Relaxed surfaces of Cs2ScTlB2O6 (P21)

Miller indices refer to the conventional cell with roughly a = 8.0 Å, b = 7.1 Å, c = 8.1 Å, beta = 86.7°. A slab's termination, or an adsorbate's site, needn't be the most stable one. Unless it was free, the lattice is the bulk crystal's, which may come from another functional.

A (001) slab (8 B, 8 Cs, 24 O, 4 Sc and 4 Tl atoms), relaxed in r2SCAN:
48
Lattice="7.0619 0 0 0 8.0034 0 0 0 30.9073" pbc="T T F"
Tl 2.509 4.714 8.236
Cs 6.19 6.629 8.429
O 0.339 3.946 8.829
B 0.722 2.713 9.243
O 7.01 1.565 9.262
O 1.963 6.971 9.528
O 1.991 2.526 9.843
B 3.062 6.927 10.34
O 3.979 5.914 10.403
Sc 1.275 0.707 10.566
Cs 4.771 2.782 10.784
O 3.214 7.976 11.264
O 6.666 7.476 11.412
Cs 1.192 4.664 12.023
Sc 4.771 6.766 12.205
O 0.568 1.371 12.421
B 6.652 0.417 12.461
O 5.436 4.969 12.985
O 5.622 0.305 13.357
O 3.439 6.013 13.601
B 4.202 4.846 13.652
O 3.799 3.695 14.237
Cs 2.7 0.972 14.572
Tl 6.182 2.861 14.625
Tl 2.651 5.142 16.283
Cs 6.231 7.031 16.335
O 0.268 4.308 16.67
O 6.97 1.99 17.306
B 0.671 3.157 17.256
O 2.091 7.699 17.55
O 1.905 3.034 17.923
B 3.121 7.587 18.447
O 4.099 6.632 18.487
Sc 1.24 1.238 18.702
Cs 4.723 3.34 18.884
O 3.135 0.527 19.495
O 6.745 0.028 19.643
Cs 1.24 5.222 20.123
Sc 4.806 7.296 20.341
O 0.448 2.089 20.504
B 6.593 1.077 20.567
O 5.522 5.477 21.064
O 5.494 1.033 21.379
O 3.479 6.439 21.645
B 4.253 5.291 21.664
O 3.87 4.058 22.078
Cs 2.659 1.374 22.479
Tl 6.04 3.289 22.671

A (101) slab (8 B, 8 Cs, 24 O, 4 Sc and 4 Tl atoms), relaxed in r2SCAN:
48
Lattice="7.0619 0 0 0 11.0508 0 0 0 28.3169" pbc="T T F"
Cs 6.26 4.084 8.439
O 4.069 2.319 9.343
O 1.926 3.509 9.501
Cs 1.267 0.289 9.56
Tl 6.213 8.02 9.709
B 3.064 2.961 10.005
O 5.627 10.666 10.492
O 4.266 8.688 10.795
O 6.92 5.387 10.896
B 4.451 10.028 10.886
Sc 4.772 1.433 11.087
O 6.7 2.432 11.129
O 3.161 2.94 11.429
Sc 1.227 3.907 11.444
O 3.494 10.894 11.425
B 0.566 6.294 11.678
O 0.126 7.565 11.875
O 1.717 5.758 12.265
B 6.597 2.368 12.539
Tl 2.473 8.5 12.598
Cs 4.642 5.427 12.94
O 5.539 1.661 13.029
O 0.475 3.077 13.234
Cs 6.211 9.687 13.886
Cs 2.68 1.364 14.43
O 4.006 7.974 15.083
O 2.008 9.39 15.288
Cs 1.111 5.624 15.377
Tl 6.004 2.551 15.719
B 3.066 8.682 15.777
O 5.247 5.293 16.052
O 3.657 3.486 16.442
B 4.097 4.757 16.639
O 7.025 0.156 16.892
Sc 4.758 7.144 16.873
O 6.692 8.111 16.888
O 3.17 8.619 17.188
Sc 1.242 9.618 17.23
B 0.92 1.023 17.431
O 3.389 5.663 17.421
O 0.735 2.363 17.522
O 2.097 0.385 17.825
B 6.595 8.09 18.312
Tl 2.682 3.031 18.608
O 5.456 7.542 18.816
Cs 4.798 10.762 18.757
O 0.538 8.732 18.974
Cs 2.729 6.967 19.878

A (102) slab (12 B, 12 Cs, 36 O, 6 Sc and 6 Tl atoms), relaxed in r2SCAN with the first 32 atoms held:
72
Lattice="7.0619 0 0 0 17.5143 0 0 0 30.4886" pbc="T T F"
O 3.434 16.614 12.668
B 6.643 1.78 12.846
O 2.066 9.136 13.221
O 0.527 2.679 13.252
O 4.058 7.736 13.541
O 5.597 1.279 13.573
B 3.112 8.635 13.948
O 6.965 11.315 14.126
Cs 1.192 5.801 14.338
B 0.669 12.361 14.638
Tl 2.653 14.567 14.637
O 0.264 13.648 14.708
Cs 2.691 1.282 14.909
Sc 1.243 9.979 14.974
O 1.913 11.93 15.141
O 6.705 8.487 15.185
O 5.444 5.584 15.348
O 3.174 9.028 15.303
Sc 4.774 7.535 15.515
Cs 6.222 16.232 15.58
O 3.795 3.866 15.78
Tl 6.184 2.947 15.851
B 4.2 5.154 15.85
Cs 4.723 11.713 16.15
O 3.434 6.199 16.363
B 6.643 8.88 16.541
O 0.527 9.779 16.947
O 2.066 16.236 16.916
O 4.058 14.835 17.236
O 5.597 8.378 17.267
B 3.112 15.734 17.643
O 6.965 0.9 17.821
Cs 6.172 2.41 8.58
O 1.948 1.987 9.62
O 4.069 0.757 9.85
B 3.074 1.583 10.275
O 7.014 4.373 10.555
Cs 1.242 16.457 10.694
B 0.759 5.392 11.027
Tl 2.601 7.601 11.044
O 0.415 6.697 11.176
Sc 1.288 2.981 11.338
O 6.681 1.456 11.472
O 2.016 4.938 11.488
O 3.172 1.995 11.64
Sc 4.762 0.482 11.812
O 5.586 16.113 11.846
Cs 6.234 9.191 12.03
Tl 6.364 13.459 12.244
B 4.394 15.625 12.398
Cs 4.771 4.619 12.486
O 4.233 14.305 12.664
O 0.702 3.21 17.824
Cs 1.24 12.895 18.002
B 0.863 1.889 18.091
Tl 2.833 4.056 18.245
Cs 2.703 8.323 18.459
O 2.055 1.401 18.642
Sc 1.231 17.033 18.677
O 6.703 15.519 18.849
O 5.547 12.577 19.001
O 3.15 16.058 19.017
Sc 4.819 14.533 19.15
O 3.946 10.817 19.313
Tl 6.132 9.913 19.444
B 4.29 12.122 19.461
Cs 4.773 1.057 19.795
O 3.483 13.142 19.934
B 6.604 15.931 20.214
O 0.538 16.757 20.638
O 5.478 15.528 20.868
Cs 2.641 15.104 21.909
